Relaxed structures: Au3Ga on amorphous HfO2

The learned potential PET-MAD made the oxide and the electrode by melting and quenching. DFT then relaxed the atoms toward forces of 0.1 eV/Å.

A periodic stack of oxide and electrode (Au52Ga17Hf42O84), relaxed in r2SCAN:
195
Lattice="10.5 0 0 0 10.5 0 0 0 27.4328" pbc="T T T"
Hf 6.47 4.171 0.017
Hf 5.018 10.383 0.018
Hf 1.688 1.49 0.266
O 8.312 5.357 0.613
Hf 0.383 8.644 0.65
Hf 8.213 1.319 0.7
O 10.176 2.11 0.753
O 6.218 2.288 0.895
O 1.642 10.145 1.217
O 0.367 4.682 1.395
O 1.95 7.658 1.54
O 9.367 9.9 1.484
O 6.755 10.448 1.469
O 2.879 5.318 1.832
O 7.413 7.454 1.803
O 4.388 9.444 1.76
O 6.126 4.754 1.977
O 10.111 7.334 2.135
O 1.808 2.291 2.178
O 8.291 3.052 2.242
Hf 10.339 3.142 2.66
Hf 7.901 5.501 2.683
Hf 1.259 6.014 2.732
Hf 2.708 9.099 2.781
Hf 6.043 2.902 2.888
Hf 8.722 8.605 2.903
O 4.496 1.341 2.967
Hf 5.761 10.25 3.208
O 9.702 4.963 3.611
Hf 2.826 2.224 3.845
O 1.982 0.152 3.913
O 6.882 1.417 3.982
O 1.55 4.016 4.038
O 9.84 1.793 4.091
O 1.832 7.578 4.07
O 4.506 3.48 4.152
O 8.176 6.852 4.238
O 7.339 9.373 4.192
O 4.367 9.076 4.275
O 7.176 4.177 4.443
O 10.042 9.138 4.552
Hf 0.378 0.448 5.18
O 5.175 6.235 5.341
Hf 8.127 2.325 5.356
O 1.71 1.99 5.64
Hf 9.02 5.637 5.633
Hf 5.219 4.347 5.828
O 0.576 5.835 5.879
Hf 1.011 7.84 5.897
Hf 4.653 7.983 5.915
O 8.834 0.547 6.149
O 9.561 3.656 6.064
Hf 1.37 3.957 6.126
Hf 8.174 9.115 6.065
O 3.294 4.23 6.355
O 6.471 2.654 6.509
O 9.383 7.544 6.517
O 2.832 7.774 6.644
O 6.342 8.754 6.635
O 0.96 9.778 6.761
Au 7.14 5.351 7.93
Ga 6.446 2.709 8.409
Ga 1.8 10.134 8.424
Au 3.639 1.514 8.926
Au 4.589 4.256 9.027
Au 1.841 4.848 8.998
Au 0.969 2.234 9.05
Au 9.569 4.349 9.068
Au 6.07 0.303 9.172
Au 3.96 9.044 9.241
Au 8.515 9.636 9.197
Au 9.087 7.027 9.322
Au 6.326 7.649 9.446
Au 8.484 1.867 9.695
Au 1.37 7.744 9.692
Ga 3.844 6.505 9.882
Au 0.312 10.432 10.496
Ga 0.28 5.772 11.03
Ga 2.648 1.774 11.29
Ga 7.86 7.521 11.613
Au 4.71 0.472 11.939
Au 9.23 3.743 11.985
Au 4.489 4.006 11.958
Au 5.218 7.957 11.997
Au 6.829 2.348 12.086
Ga 9.138 1.068 12.232
Au 2.928 6.322 12.247
Au 2.495 9.169 12.165
Au 1.575 3.813 12.274
Au 6.866 5.337 12.572
Au 9.923 8.82 12.593
Au 7.244 9.903 12.649
Au 1.059 0.897 13.12
Au 9.499 6.162 13.383
Ga 4.864 2.252 13.861
Ga 1.302 7.594 13.99
Au 4.56 9.314 14.285
Ga 5.975 7.081 14.432
Au 9.081 0.697 14.908
Au 1.198 5.102 14.859
Au 7.181 2.598 14.987
Ga 9.265 4.051 14.954
Au 5.341 4.627 14.982
Au 3.466 6.648 15.128
Au 3.122 0.967 15.249
Au 0.674 2.43 15.382
Ga 9.536 7.981 15.415
Au 7.253 9.092 15.382
Au 0.847 9.769 15.546
Ga 3.042 3.557 15.748
Ga 5.746 0.643 15.908
Au 7.828 6.084 16.043
Ga 3.143 8.868 16.368
Au 8.032 3.662 17.484
Au 4.273 4.976 17.669
Au 9.877 6.726 17.819
Au 10.017 1.706 17.918
Au 7.419 0.543 18.014
Au 5.372 2.515 18.037
Au 2.459 2.642 18.087
Au 4.616 7.659 18.176
Au 7.326 8.2 18.203
Au 4.686 10.4 18.224
Au 1.878 0.039 18.296
Au 9.766 9.485 18.27
Au 1.632 5.166 18.433
Ga 6.595 5.681 18.39
Au 1.833 7.824 18.36
Ga 10.028 3.979 19.025
O 7.34 5.535 20.105
O 3.044 2.228 20.84
O 9.738 4.073 20.93
Hf 7.389 7.45 21.031
O 0.656 6.548 21.076
O 5.441 7.459 21.24
Hf 2.3 0.446 21.288
O 7.856 1.863 21.298
O 9.113 8.499 21.324
O 2.538 8.87 21.422
O 0.305 10.428 21.409
O 4.383 0.082 21.474
Hf 7.712 3.933 21.45
O 5.694 3.308 21.601
O 6.898 9.809 21.572
Hf 0.587 8.346 21.777
Hf 6.033 1.182 22.049
Hf 0.849 4.86 22.004
O 2.929 5.159 22.077
Hf 8.794 10.495 22.153
Hf 3.745 3.294 22.295
Hf 4.487 8.745 22.267
O 7.72 6.105 22.504
O 1.498 3.015 22.706
O 2.158 0.388 23.384
O 8.025 3.811 23.421
O 9.672 1.383 23.524
O 4.641 1.869 23.501
O 7.211 0.93 23.674
O 0.958 5.703 23.825
O 0.727 8.335 23.768
O 8.773 9.386 23.803
O 3.35 7.923 23.883
O 5.164 6.065 23.98
O 5.532 9.161 23.978
Hf 3.098 5.795 24.057
Hf 0.87 1.907 24.219
Hf 7.122 5.551 24.339
O 3.383 3.836 24.442
Hf 8.236 2.343 24.881
Hf 2.182 9.44 24.918
O 7.207 7.549 24.994
Hf 7.273 9.746 24.982
Hf 10.443 7.027 25.236
O 10.124 3.123 25.264
O 6.37 3.573 25.284
Hf 5.019 7.667 25.432
Hf 4.64 2.478 25.498
O 8.874 5.648 25.536
O 1.285 0.624 25.83
O 5.838 0.85 25.865
O 3.417 6.368 26.009
O 8.368 0.613 26.224
O 1.211 8.347 26.245
O 3.812 9.265 26.161
O 0.81 5.797 26.541
O 6.117 6.013 26.547
O 9.339 8.063 26.718
O 6.268 8.808 26.796
O 8.187 3.095 26.871
O 1.645 3.363 26.876
O 4.433 3.931 27.046
Hf 10.022 4.236 26.987
O 3.631 1.377 27.087
Hf 7.64 7.182 27.209
Hf 2.734 4.995 27.361

A periodic stack of oxide and electrode (Au52Ga17Hf42O84), relaxed in r2SCAN:
195
Lattice="10.5 0 0 0 10.5 0 0 0 27.3737" pbc="T T T"
O 6.763 0.711 0.003
O 3.317 3.612 0.001
O 9.452 10.436 0.186
Hf 2.621 1.646 0.257
O 8.329 3.163 0.519
O 1.369 5.616 0.47
Hf 6.363 2.618 0.638
Hf 5.67 6.749 0.583
Hf 5.199 10.087 0.589
O 1.194 8.222 0.947
O 4.055 8.364 0.87
O 3.859 5.953 1.047
O 6.708 8.577 1.04
O 4.529 1.542 1.33
O 9.507 5.223 1.28
O 9.294 7.996 1.407
O 1.957 0.26 1.621
Hf 10.279 3.355 1.63
Hf 10.448 9.767 1.776
O 1.832 2.827 1.947
O 7.068 6.011 1.902
Hf 3.414 4.254 2.115
Hf 0.261 6.618 2.072
O 5.371 3.808 2.187
O 10.135 1.449 2.39
O 6.972 1.972 2.571
O 5.207 10.053 2.624
Hf 7.681 7.946 2.828
O 8.584 9.885 2.854
Hf 3.726 8.659 3.107
O 0.627 4.748 3.165
O 2.074 7.253 3.159
Hf 6.962 4.361 3.447
O 5.338 7.543 3.366
Hf 1.809 1.275 3.458
Hf 5.205 1.448 3.512
O 8.806 3.431 3.742
O 9.31 6.922 3.685
Hf 8.519 1.177 3.751
O 3.459 2.583 3.764
O 0.736 9.894 3.761
O 3.499 5.144 3.855
O 3.409 0.054 4.178
O 5.751 3.367 4.714
O 7.055 5.866 4.683
O 6.684 0.714 4.781
O 0.644 2.131 4.81
O 7.378 8.403 4.786
Hf 0.107 3.984 4.947
Hf 2.379 6.472 5.046
O 3.529 8.176 5.153
O 9.147 0.366 5.492
Hf 3.939 3.801 5.532
Hf 5.571 7.268 5.488
O 0.598 7.359 5.577
O 1.88 4.538 5.718
Hf 8.747 6.834 5.719
Hf 0.221 9.384 5.656
O 4.248 5.83 6.074
O 3.752 1.732 6.203
Hf 7.442 9.914 6.242
Hf 3.666 10.197 6.248
O 9.544 5.034 6.34
O 5.462 9.213 6.319
O 9.088 8.626 6.605
O 1.782 9.929 6.617
O 7.008 6.986 6.937
Au 6.507 1.837 8.015
Ga 3.734 2.034 8.156
Ga 10 4.982 8.302
Au 4.953 4.111 8.4
Au 1.844 3.809 8.749
Ga 7.016 7.351 8.816
Au 1.666 6.542 8.995
Au 7.2 9.923 9.024
Au 1.532 1.113 9.139
Au 4.223 10.272 9.161
Au 7.562 4.693 9.432
Au 9.95 9.821 9.392
Au 9.707 2.845 9.62
Au 9.406 7.08 9.559
Au 5.2 6.175 10.104
Au 1.908 8.947 10.297
Ga 7.527 1.84 10.431
Ga 3.071 4.934 10.839
Au 5.683 8.699 11.063
Au 5.508 0.881 11.754
Au 1.003 3.699 11.805
Au 8.096 10.108 11.802
Au 6.216 3.563 11.868
Au 0.748 6.474 11.906
Au 1.417 0.759 11.987
Au 3.456 7.216 12.025
Au 3.578 2.739 12.141
Au 8.889 4.647 12.073
Ga 0.072 9.123 12.304
Au 9.343 1.956 12.444
Ga 6.529 6.011 12.418
Au 8.687 7.395 12.449
Ga 3.575 9.777 12.357
Ga 6.764 8.705 13.629
Ga 1.773 2.483 13.986
Au 4.614 5.598 14.035
Ga 2.115 6.802 14.28
Au 7.444 2.5 14.521
Au 2.624 0.111 14.582
Ga 8.749 4.849 14.61
Au 8.689 10.499 14.622
Au 4.301 8.441 14.653
Au 5.811 0.293 14.757
Au 0.385 8.693 14.826
Au 4.41 2.633 14.977
Au 8.246 7.37 15.304
Au 10.176 2.772 15.429
Au 2.394 4.497 15.454
Au 6.325 4.552 15.882
Au 0.115 5.978 15.949
Ga 5.78 7.041 16.156
Ga 10.4 0.377 16.446
Au 2.145 1.792 16.756
Au 1.921 9.519 17.26
Au 7.613 2.503 17.372
Au 4.301 5.48 17.739
Au 7.195 8.603 17.726
Au 10.027 8.345 17.835
Au 8.26 6.102 17.936
Au 2.001 6.876 17.905
Au 4.382 8.525 17.852
Au 4.592 2.72 18.075
Au 8.73 0.271 18.398
Au 5.938 0.36 18.391
Au 2.062 3.992 18.411
Au 10.194 2.614 18.501
Ga 3.456 0.489 18.62
Ga 6.525 4.386 18.612
Ga 10.482 5.288 18.698
O 2.607 0.727 20.351
O 6.864 4.379 20.504
O 10.194 5.942 20.485
Hf 1.105 2.033 20.933
Hf 8.111 6.001 20.982
O 7.425 7.765 20.97
O 5.268 9.857 21.33
O 1.577 3.891 21.442
O 9.904 1.642 21.693
O 4.463 2.636 21.938
Hf 3.883 0.534 21.968
Hf 0.788 5.696 22.188
Hf 6.127 3.797 22.29
Hf 6.725 8.986 22.348
O 8.793 9.636 22.447
O 6.751 5.673 22.649
O 9.283 5.716 22.737
O 2.825 5.774 22.677
O 2.132 1.688 22.778
O 7.767 2.967 22.978
O 2.852 9.397 22.974
Hf 2.928 3.614 23.065
Hf 8.762 1.031 23.183
O 0.902 7.493 23.217
O 6.761 0.462 23.272
O 5.11 7.774 23.418
O 4.818 4.376 23.845
Hf 3.078 7.496 23.756
O 0.748 4.443 23.878
Hf 9.818 8.575 23.894
O 4.323 0.726 24.032
O 7.75 7.981 23.994
Hf 9.07 4.245 24.105
O 0.173 10.411 24.27
Hf 6.441 6.612 24.513
O 9.601 2.37 24.622
Hf 2.605 10.446 24.752
O 2.777 3.297 25.053
O 7.437 4.852 25.095
Hf 6.032 0.633 25.196
O 8.253 0.192 25.276
O 2.415 6.075 25.485
O 2.727 8.578 25.509
Hf 4.596 4.237 25.85
O 9.651 8.279 25.806
O 5.723 2.548 25.942
O 9.804 4.941 25.922
O 4.923 6.364 25.948
Hf 10.082 1.033 26.001
Hf 1.295 4.488 25.987
O 6.04 9.275 25.994
O 1.501 0.636 26.282
O 3.943 0.415 26.5
O 7.375 6.965 26.589
Hf 8.058 9.026 26.734
O 0.531 2.76 27.134
Hf 8.176 5.146 27.133
Hf 2.566 7.239 27.234
O 6.124 4.628 27.315

A periodic stack of oxide and electrode (Au52Ga17Hf42O84), relaxed in r2SCAN:
195
Lattice="10.5 0 0 0 10.5 0 0 0 27.1124" pbc="T T T"
O 2.499 8.115 0.314
Hf 4.668 5.681 0.449
Hf 0.863 1.13 0.582
O 9.061 0.954 0.68
Hf 7.716 3.863 0.689
O 7.097 9.371 0.694
O 9.014 7.581 0.836
O 6.757 5.621 0.93
Hf 3.62 2.873 1.031
O 5.064 1.156 1.146
O 0.254 9.614 1.151
O 4.981 7.495 1.397
Hf 0.7 7.569 1.397
O 1.574 3.227 1.484
Hf 7.03 7.571 1.573
Hf 3.745 9.316 1.555
O 2.375 0.252 1.767
O 9.371 3.602 1.968
O 4.119 4.681 2.109
O 7.027 2.579 2.156
O 0.332 1.427 2.647
Hf 8.783 1.537 2.589
O 0.663 6.041 2.795
O 2.3 8.293 2.897
O 3.888 2.374 3.049
O 7.397 0.203 3.099
Hf 5.669 1.361 3.128
O 10.219 8.402 3.229
O 4.576 9.989 3.328
O 6.93 8.155 3.408
Hf 0.916 10.089 3.399
Hf 0.445 3.704 3.454
O 7.573 5.732 3.778
Hf 4.118 4.123 4.098
O 2.201 4.661 4.198
O 8.976 2.566 4.321
Hf 2.369 6.745 4.28
Hf 9.697 6.822 4.37
O 9.636 0.1 4.501
O 4.525 6.097 4.477
O 5.991 3.224 4.582
O 9.802 4.816 4.781
Hf 7.621 9.632 4.849
O 2.181 0.107 4.933
Hf 7.87 4.127 5.027
Hf 6.363 6.861 5.005
O 5.969 0.68 5.136
O 0.854 2.511 5.116
Hf 4.164 9.768 5.315
O 0.833 6.994 5.419
O 8.361 7.822 5.449
O 3.175 8.056 5.689
O 5.879 8.7 5.676
O 3.789 3.059 5.874
Hf 9.454 1.493 6.052
Hf 2.205 1.737 6.33
O 7.039 5.468 6.359
Hf 5.558 2.167 6.453
O 7.742 2.64 6.516
O 8.257 10.458 6.616
O 4.017 0.727 6.705
O 0.473 1.247 7.388
Ga 2.661 7.505 7.494
Au 4.096 5.637 8.255
Ga 6.678 5.734 8.258
Ga 7.785 9.934 8.38
Au 1.026 5.574 8.53
Au 5.582 8.072 8.602
Au 0.553 8.294 8.739
Au 2.568 3.388 8.786
Au 5.702 3.476 8.914
Au 8.395 7.605 8.965
Au 3.107 9.389 9.049
Au 5.572 0.334 9.156
Ga 0.627 1.819 9.295
Au 7.797 1.738 9.738
Au 9.639 3.871 9.681
Ga 3.398 1.365 9.943
Au 9.584 10.128 10.135
Ga 2.404 5.431 10.812
Au 7.417 5.801 10.856
Au 10.188 6.364 10.972
Au 1.607 0.176 11.222
Au 5.408 2.194 11.353
Au 4.558 6.699 11.36
Au 1.972 7.887 11.624
Au 4.301 9.522 11.592
Ga 7.845 3.476 11.698
Au 10.003 2.01 11.828
Au 2.758 3.127 11.838
Au 6.782 8.322 11.849
Au 5.702 4.568 12.802
Au 0.825 4.76 12.935
Ga 0.345 9.376 13.026
Au 8.518 10.385 13.025
Au 8.941 7.576 13.263
Au 3.867 1.134 13.417
Ga 5.952 10.038 13.488
Au 6.646 2.023 13.79
Au 8.931 3.652 14.105
Ga 3.03 4.364 14.157
Au 4.449 6.57 14.268
Au 0.047 1.358 14.504
Au 7.176 5.857 14.942
Au 2.152 10.092 14.909
Ga 9.676 5.867 15.122
Au 0.395 8.032 15.18
Au 5.124 4.004 15.541
Au 4.865 9.069 15.542
Ga 0.636 3.633 15.581
Au 7.317 0.059 15.681
Au 2.858 2.24 15.709
Ga 2.775 7.625 15.783
Ga 7.391 2.887 16.103
Ga 7.114 8.014 16.32
Au 1.118 5.847 16.989
Au 9.278 1.48 17.123
Au 3.059 0.027 17.553
Au 8.957 9.331 17.648
Au 3.291 4.201 17.762
Au 8.986 6.624 17.858
Au 1.073 8.529 18.025
Au 0.768 3.285 18.198
Au 3.508 7.135 18.178
Au 6.006 3.943 18.253
Au 8.663 3.994 18.285
Au 6.661 1.18 18.438
Au 6.229 6.589 18.393
Au 5.535 9.216 18.358
Ga 0.747 0.666 18.482
Ga 4.273 1.96 18.533
O 0.754 0.453 20.424
O 3.927 1.841 20.407
O 3.39 5.475 20.417
Hf 1.506 5.113 20.507
O 0.387 6.799 20.656
Hf 0.747 8.905 20.762
O 9.202 9.033 20.847
Hf 5.21 5.785 21.09
O 1.334 3.172 21.186
O 6.063 3.839 21.287
O 5.034 7.771 21.298
Hf 2.274 1.347 21.461
O 7.836 1.597 21.452
Hf 5.777 1.784 21.559
O 2.518 9.615 21.629
O 9.578 4.679 21.788
O 6.133 10.258 21.849
O 7.267 6.01 22.048
Hf 9.238 6.891 22.107
Hf 8.209 10.162 22.122
Hf 4.446 9.303 22.303
Hf 7.739 3.967 22.543
O 1.804 5.247 22.562
O 0.253 8.322 22.687
O 3.997 1.009 22.762
O 4.636 5.838 23.048
O 7.793 8.27 23.016
Hf 0.478 3.713 23.074
O 1.529 1.879 23.375
O 6.474 2.41 23.38
O 9.576 0.179 23.563
O 9.197 2.999 23.8
O 9.479 6.132 23.911
Hf 6.411 6.945 23.894
O 4.969 8.517 24.053
Hf 2.955 5.479 24.247
O 6.87 4.821 24.279
Hf 0.574 9.374 24.328
O 3.845 3.502 24.465
O 2.123 7.317 24.566
Hf 3.128 1.522 24.661
O 2.53 9.981 24.713
O 1.244 4.38 24.86
Hf 5.782 3.289 25.028
O 5.049 1.306 25.311
Hf 9.131 1.584 25.253
O 4.456 6.451 25.641
Hf 3.497 8.312 25.593
O 9.995 8.339 25.603
O 7.845 10.484 25.606
O 7.31 7.188 25.654
Hf 9.158 6.473 25.814
O 0.104 0.203 25.91
O 7.396 2.46 26.231
O 0.008 2.561 26.405
O 2.602 1.79 26.636
O 9.09 4.651 26.596
Hf 6.14 0.383 26.691
O 4.602 9.571 26.793
Hf 0.893 4.308 26.88
O 2.926 4.681 26.938
O 0.509 6.258 27
Hf 9.039 9.504 27.029
O 5.342 3.736 27.059

A periodic stack of oxide and electrode (Au52Ga17Hf42O84), relaxed in r2SCAN:
195
Lattice="10.5 0 0 0 10.5 0 0 0 27.1029" pbc="T T T"
Hf 8.078 9.13 0.209
Hf 5.298 6.381 0.309
O 9.624 7.699 0.459
O 1.561 10.367 0.673
O 1.156 4.813 0.887
O 4.172 10.478 0.87
O 6.812 0.404 1.145
O 1.643 7.602 1.14
O 6.547 8.156 1.073
O 4.771 2.853 1.222
O 3.643 5.36 1.347
O 6.736 5.281 1.385
O 4.08 7.953 1.415
O 9.239 4.608 1.57
O 10.082 1.869 1.664
O 2.297 2.605 1.717
O 9.122 9.728 1.908
Hf 5.457 9.433 2.32
Hf 0.406 3.639 2.378
Hf 10.329 8.088 2.397
Hf 2.313 0.563 2.467
Hf 8.266 1.097 2.587
O 7.388 2.889 2.754
Hf 3.875 3.639 2.818
Hf 3.133 6.833 2.829
Hf 7.835 4.857 3.123
O 1.036 9.591 3.202
O 1.091 6.623 3.337
O 8.905 6.921 3.331
O 3.83 10.256 3.438
O 4.518 5.38 3.609
O 6.947 10.268 3.612
O 1.969 4.191 3.7
O 4.958 8.052 3.749
O 9.524 3.917 4.031
O 1.518 1.505 4.073
O 9.203 1.091 4.456
O 4.222 2.596 4.469
O 7.038 5.774 4.78
O 2.987 7.074 4.902
O 9.378 9.127 5.072
Hf 0.539 10.341 5.082
Hf 1.36 5.757 5.209
Hf 8.555 7.16 5.343
Hf 4.035 9.03 5.331
Hf 7.565 10.333 5.508
Hf 2.256 2.819 5.596
Hf 4.812 5.761 5.567
Hf 9.405 2.791 5.816
O 2.201 9.61 5.775
O 5.439 10.484 5.852
O 7.39 1.859 5.971
O 0.612 3.957 6.014
O 3.042 4.782 6.021
O 10.319 6.647 6.012
Hf 5.271 2.05 6.236
O 7.249 8.428 6.236
O 0.491 1.5 6.412
O 5.565 4.102 6.436
O 4.842 7.54 6.571
O 3.411 1.97 6.9
Au 8.706 4.889 7.776
Ga 6.158 8.073 7.866
Ga 6.372 4.192 8.181
Ga 0.722 1.459 8.469
Au 8.865 2.158 8.785
Au 7.748 10.098 8.807
Au 10.331 9.494 8.873
Au 6.091 1.832 9.042
Au 2.462 10.273 8.978
Au 0.346 6.711 9.13
Au 0.393 3.934 9.362
Au 8.193 7.371 9.38
Au 5.064 9.786 9.441
Au 5.587 6.123 9.562
Au 3.196 7.784 9.652
Au 4.259 3.664 9.848
Ga 2.467 5.414 9.77
Au 2.096 2.084 10.706
Au 7.626 5.167 11.262
Au 10.208 0.525 11.54
Au 1.201 8.697 11.526
Au 8.303 2.458 11.592
Ga 9.714 6.936 11.601
Au 6.143 0.656 11.698
Au 8.118 9.133 11.657
Ga 5.932 3.451 12.037
Ga 3.653 6.744 12.01
Au 6.048 7.405 12.094
Au 10.147 4.404 12.248
Au 2.556 4.46 12.173
Au 4.066 9.375 12.208
Ga 1.984 0.298 12.821
Au 3.973 2.021 12.925
Au 1.194 6.552 13.344
Ga 8.676 0.179 13.723
Au 1.218 2.58 13.659
Au 8.382 6.194 13.846
Au 6.892 1.943 14.331
Au 5.138 4.074 14.486
Au 7.099 8.621 14.495
Au 2.384 8.851 14.631
Au 3.726 6.453 14.658
Au 9.993 8.341 14.693
Au 4.931 10.366 14.805
Au 0.409 0.435 15.172
Au 10.396 4.596 15.186
Ga 6.114 6.289 15.347
Ga 9.186 2.268 15.511
Au 2.602 4.108 15.751
Au 7.694 4.263 15.874
Au 1.361 6.753 16.325
Ga 2.833 0.203 16.394
Au 4.484 2.113 16.419
Ga 5.649 8.732 16.804
Ga 8.696 9.183 16.818
Au 6.718 0.48 17.096
Au 7.884 6.81 17.154
Au 1.536 2.177 17.473
Au 0.821 9.469 17.724
Au 3.282 8.47 17.809
Au 9.382 0.883 17.864
Au 5.058 6.486 17.916
Au 0.569 4.777 18.12
Au 5.793 3.879 18.232
Ga 10.087 7.164 18.232
Au 3.218 4.562 18.494
Au 8.378 4.536 18.675
Ga 7.463 2.132 19.015
Ga 10.199 2.747 19.286
O 10.415 7.483 20.126
Hf 0.879 9.274 20.428
O 1.093 0.926 20.608
O 2.886 9.379 20.81
O 4.902 0.428 20.889
O 3.688 2.877 20.96
O 6.78 8.171 21.006
O 7.343 1.911 21.072
O 9.956 2.846 21.197
Hf 2.958 0.967 21.295
O 6.167 4.224 21.347
Hf 3.545 4.914 21.349
O 8.548 5.601 21.319
O 4.628 6.676 21.286
O 9.65 10.056 21.252
Hf 4.825 8.893 21.466
O 1.7 5.399 21.649
Hf 6.563 6.241 21.822
Hf 5.482 2.245 21.876
Hf 8.189 3.666 21.881
Hf 10.483 6.403 21.867
Hf 8.064 9.315 22.198
Hf 10.353 1.282 22.406
O 0.988 8.091 22.45
O 1.719 0.202 22.889
O 6.176 9.822 22.873
O 8.856 7.693 22.97
O 3.893 1.453 23.081
O 4.348 4.416 23.198
O 3.892 8.612 23.264
O 8.749 0.289 23.502
O 1.179 2.594 23.529
O 9.097 2.756 23.547
O 7.275 4.951 23.531
O 9.995 5.425 23.616
O 6.262 7.213 23.605
O 6.432 2.475 23.681
Hf 1.997 8.959 23.93
Hf 8.142 6.55 24.533
Hf 2.566 1.415 24.605
Hf 5.554 8.963 24.649
Hf 0.128 3.859 24.718
Hf 5.6 4.161 24.678
Hf 7.922 1.533 24.899
O 0.925 0.137 25.173
O 3.425 10.056 25.291
O 6.261 0.259 25.525
O 7.558 8.294 25.496
O 1.628 5.032 25.573
O 1.651 7.888 25.649
O 4.021 2.447 25.74
O 9.388 5.536 26.021
O 6.783 5.622 25.951
O 1.463 2.517 26.136
O 9.349 2.836 26.056
O 4.391 4.999 26.127
O 4.612 7.854 26.102
O 6.768 2.893 26.271
O 8.873 0.3 26.354
Hf 0.182 1.052 26.821
Hf 0.667 6.445 26.808
Hf 2.839 3.937 26.937
Hf 2.96 8.918 27.025
Hf 5.368 1.431 27.062
Hf 8.036 4.372 27.084
